Relaxed structures from a DFT study of a free-standing 0.9 nm thick (010) film of PtSi (Pnma); 5 atomic layers

They can include metastable forms, forms that only their symmetry keeps from distorting, and reference structures, such as a clean host or a free molecule. Many lattices were held, and may come from another functional.

A film (10 Pt and 10 Si atoms), relaxed in PBEsol:
20
Lattice="5.6158 0 0 0 5.953 0 0 0 22.2" pbc="T T F"
Si 3.816 0.37 7.551
Si 1.008 2.607 7.551
Pt 2.854 4.142 7.725
Pt 0.047 4.787 7.725
Pt 0.003 1.203 9.301
Pt 2.811 1.773 9.301
Si 4.567 3.454 9.303
Si 1.759 5.475 9.303
Si 3.794 0.491 11.1
Si 0.987 2.486 11.1
Pt 2.764 4.118 11.1
Pt 5.572 4.811 11.1
Pt 0.003 1.203 12.899
Pt 2.811 1.773 12.899
Si 4.567 3.454 12.897
Si 1.759 5.475 12.897
Pt 2.854 4.142 14.475
Pt 0.047 4.787 14.475
Si 3.816 0.37 14.649
Si 1.008 2.607 14.649

A film (10 Pt and 10 Si atoms), relaxed in r2SCAN:
20
Lattice="5.6158 0 0 0 5.953 0 0 0 22.2" pbc="T T F"
Si 3.813 0.367 7.52
Si 1.005 2.609 7.52
Pt 2.849 4.143 7.698
Pt 0.041 4.786 7.698
Pt 0.021 1.212 9.29
Pt 2.829 1.764 9.29
Si 4.568 3.456 9.279
Si 1.76 5.473 9.279
Si 3.792 0.49 11.1
Si 0.984 2.487 11.1
Pt 2.744 4.133 11.1
Pt 5.552 4.797 11.1
Pt 0.021 1.212 12.91
Pt 2.829 1.764 12.91
Si 4.568 3.456 12.921
Si 1.76 5.473 12.921
Pt 2.849 4.143 14.502
Pt 0.041 4.786 14.502
Si 3.813 0.367 14.68
Si 1.005 2.609 14.68
